Relaxed structures from a DFT study of rutile TiO2 with 2 Al for Ti and 1 O vacancy in 16 formula units; lowest arrangement found, (100) film at +2% biaxial strain

They can include metastable forms, forms that only their symmetry keeps from distorting, and reference structures, such as a clean host or a free molecule. Many lattices were held, and may come from another functional. Learned potentials proposed many of the starting structures, and made any amorphous part.

A crystal, started in the rutile structure (2 Al, 31 O and 14 Ti atoms), relaxed in PBEsol while clamped as a (100) film:
47
Lattice="4.5248 4.7165 5.9832 4.5254 4.7172 -5.9832 -4.4335 4.6264 -5.9837" pbc="T T T"
O 0.952 8.459 -10.46
O -1.221 7.921 -8.837
Ti 2.582 11.927 -7.709
Ti 2.306 6.996 -7.358
O 1.012 8.519 -7.431
Ti -4.346 4.716 -5.985
O 1.368 6.122 -5.991
O -1.354 7.775 -5.995
O 3.223 7.874 -5.987
Ti -0.148 9.067 -5.985
O 3.174 12.503 -6
Ti -0.029 4.699 -5.866
Ti 4.572 9.334 -5.865
O 1.013 8.515 -4.55
O 0.932 3.749 -4.502
O -0.897 5.55 -4.505
O 3.617 5.561 -4.471
O 5.454 8.475 -4.51
O 3.606 10.27 -4.517
Ti 2.303 6.997 -4.367
Ti 2.573 11.928 -4.284
O -1.219 7.922 -3.158
O -1.327 3.19 -2.994
O 1.375 6.116 -2.99
O 5.91 6.23 -3.031
O 3.2 7.905 -3
O 5.9 10.829 -3.007
Ti 0.027 4.645 -2.867
Ti 4.657 4.88 -2.933
Ti 4.542 9.373 -2.876
Al 2.207 2.312 -1.464
O 0.923 3.762 -1.5
O -0.926 5.548 -1.514
O 0.953 8.462 -1.525
O 5.457 8.45 -1.523
O 3.637 10.256 -1.504
O 3.7 5.631 -1.432
Ti 2.269 7.035 -1.371
O 1.319 1.44 -0.012
O 1.375 6.116 -0.009
O 3.176 7.935 -0.002
Al 2.204 2.314 1.445
O 3.696 5.631 1.419
Ti 2.272 7.038 1.61
Ti 4.655 4.878 2.93
O 5.914 6.232 3.005
O 3.619 5.563 4.453

A crystal, started in the rutile structure (2 Al, 31 O and 14 Ti atoms), relaxed in r2SCAN+rVV10 while clamped as a (100) film:
47
Lattice="4.5111 4.6998 5.9985 4.5111 4.6998 -5.9998 -4.4226 4.6195 -5.9985" pbc="T T T"
O 0.946 8.434 -10.483
O -1.22 7.899 -8.851
Ti 2.571 11.893 -7.725
Ti 2.299 6.975 -7.408
O 1.013 8.501 -7.444
O 1.362 6.111 -5.999
O -1.352 7.758 -6.007
O 3.217 7.842 -6
Ti -0.148 9.05 -5.999
O 3.168 12.475 -6.01
Ti -0.042 4.694 -5.899
Ti 4.558 9.297 -5.899
O 1.014 8.498 -4.56
O 0.925 3.736 -4.504
O -0.898 5.539 -4.512
O 3.6 5.539 -4.479
O 5.439 8.449 -4.517
O 3.588 10.236 -4.522
Ti 2.291 6.969 -4.409
Ti 2.562 11.895 -4.293
O -1.219 7.901 -3.165
O 5.892 6.208 -3.05
O -1.326 3.18 -2.996
O 1.37 6.101 -2.991
O 3.186 7.88 -3.003
O 5.88 10.798 -3.01
Ti 0.024 4.625 -2.892
Ti 4.647 4.857 -2.941
Ti 4.522 9.338 -2.901
Al 2.203 2.306 -1.461
O 0.924 3.752 -1.497
O -0.926 5.534 -1.51
O 0.946 8.436 -1.523
O 5.438 8.424 -1.522
O 3.623 10.229 -1.5
O 3.693 5.619 -1.432
Ti 2.263 7.014 -1.404
Ti 0.083 0.089 -0.001
O 1.316 1.439 -0.008
O 1.375 6.1 -0.001
O 3.16 7.914 0.001
Al 2.199 2.308 1.449
O 3.691 5.62 1.426
Ti 2.259 7.011 1.584
Ti 4.646 4.856 2.939
O 5.895 6.21 3.033
O 3.601 5.54 4.47

A crystal, started in the rutile structure (2 Al, 31 O and 14 Ti atoms), relaxed in LDA while clamped as a (100) film:
47
Lattice="4.4716 4.6655 5.941 4.4716 4.6655 -5.9414 -4.3862 4.5882 -5.941" pbc="T T T"
O 0.938 8.376 -10.377
O -1.203 7.851 -8.755
Ti 2.546 11.811 -7.647
O 1.007 8.439 -7.375
Ti 2.273 6.924 -7.349
Ti -4.313 4.662 -5.94
Ti -0.037 4.655 -5.854
O 1.346 6.067 -5.941
O -1.337 7.702 -5.944
O 3.185 7.787 -5.939
Ti -0.141 8.988 -5.94
Ti 4.516 9.235 -5.854
O 3.146 12.387 -5.948
O 0.923 3.714 -4.46
O -0.892 5.492 -4.46
O 1.008 8.438 -4.514
O 5.389 8.392 -4.468
O 3.556 10.165 -4.472
O 3.564 5.495 -4.434
Ti 2.272 6.927 -4.38
Ti 2.54 11.812 -4.243
O -1.201 7.852 -3.136
O -1.31 3.155 -2.966
O 1.354 6.06 -2.962
O 5.838 6.168 -3
O 3.163 7.82 -2.973
O 5.827 10.722 -2.978
Ti 0.019 4.602 -2.876
Ti 4.597 4.818 -2.913
Ti 4.484 9.274 -2.886
O 0.913 3.73 -1.478
O -0.922 5.496 -1.49
O 0.94 8.379 -1.514
O 5.393 8.368 -1.497
O 3.586 10.151 -1.485
Al 2.179 2.288 -1.444
O 3.652 5.574 -1.415
Ti 2.241 6.959 -1.404
O 1.296 1.424 -0.004
O 1.353 6.061 -0.001
O 3.135 7.851 0.003
Al 2.178 2.289 1.441
O 3.65 5.575 1.41
Ti 2.246 6.963 1.557
Ti 4.596 4.817 2.915
O 5.841 6.17 2.991
O 3.566 5.497 4.426
